Relaxed crystal structures

Sr4ZnRe2O12 (R-3m), relaxed in r2SCAN:
{"group": "R-3m", "cell": {"a": 5.544, "c": 26.841}, "sites": [["Sr", "6c", 0, 0, 0.1318], ["Sr", "6c", 0, 0, 0.2922], ["Zn", "3a", 0, 0, 0], ["Re", "6c", 0, 0, 0.4213], ["O", "18h", 0.1582, 0.8418, 0.6227], ["O", "18h", 0.1622, 0.8378, 0.4566]]}

SrLu2ZnO5 (I4/mcm), relaxed in r2SCAN:
{"group": "I4/mcm", "cell": {"a": 6.341, "c": 11.203}, "sites": [["Sr", "4a", 0, 0, 0.25], ["Lu", "8h", 0.1733, 0.6733, 0], ["Zn", "4b", 0, 0.5, 0.25], ["O", "4c", 0, 0, 0], ["O", "16l", 0.3505, 0.8505, 0.1283]]}

SrHg2ZnO4 (I4/mcm), relaxed in r2SCAN:
{"group": "I4/mcm", "cell": {"a": 6.476, "c": 12.468}, "sites": [["Sr", "4a", 0, 0, 0.25], ["Hg", "8h", 0.332, 0.832, 0], ["Zn", "4b", 0, 0.5, 0.25], ["O", "16l", 0.3248, 0.8248, 0.1583]]}

SrLu2ZnO5 (Cmcm), relaxed in r2SCAN:
{"group": "Cmcm", "cell": {"a": 3.331, "b": 10.786, "c": 13.444}, "sites": [["Sr", "4c", 0, 0.46, 0.25], ["Lu", "8f", 0, 0.2793, 0.6053], ["Zn", "4a", 0, 0, 0], ["O", "4c", 0, 0.7963, 0.25], ["O", "8f", 0, 0.0809, 0.1273], ["O", "8f", 0, 0.3449, 0.0559]]}

SrLu2MgO5 (Cmcm), relaxed in r2SCAN:
{"group": "Cmcm", "cell": {"a": 3.254, "b": 10.593, "c": 13.725}, "sites": [["Sr", "4c", 0, 0.4778, 0.25], ["Lu", "8f", 0, 0.2696, 0.6074], ["Mg", "4a", 0, 0, 0], ["O", "4c", 0, 0.8073, 0.25], ["O", "8f", 0, 0.0934, 0.1301], ["O", "8f", 0, 0.3607, 0.0477]]}

Sr2Lu4ZnO9 (C2/m), relaxed in r2SCAN:
{"group": "C2/m", "cell": {"a": 10.906, "b": 3.315, "c": 12.625, "beta": 105.81}, "sites": [["Sr", "4i", 0.5421, 0, 0.27], ["Lu", "4i", 0.7569, 0, 0.1174], ["Lu", "4i", 0.8473, 0, 0.4371], ["Zn", "2a", 0, 0, 0], ["O", "4i", 0.1238, 0, 0.1385], ["O", "4i", 0.3629, 0, 0.0634], ["O", "4i", 0.8817, 0, 0.2783], ["O", "4i", 0.2063, 0, 0.4013], ["O", "2d", 0, 0.5, 0.5]]}

SrLu2ZnO5 (Immm), relaxed in r2SCAN:
{"group": "Immm", "cell": {"a": 3.648, "b": 5.614, "c": 11.371}, "sites": [["Sr", "2c", 0.5, 0.5, 0], ["Lu", "4j", 0.5, 0, 0.2039], ["Zn", "2a", 0, 0, 0], ["O", "8l", 0, 0.2481, 0.1507], ["O", "2b", 0.5, 0, 0]]}

SrZnHf2O6 (R3), relaxed in r2SCAN:
{"group": "R3", "cell": {"a": 5.536, "c": 14.368}, "sites": [["Sr", "3a", 0, 0, 0.265], ["Zn", "3a", 0, 0, 0.7953], ["Hf", "3a", 0, 0, 0.0106], ["Hf", "3a", 0, 0, 0.5051], ["O", "9b", 0.4393, 0.015, 0.2471], ["O", "9b", 0.637, 0.0028, 0.7517]]}
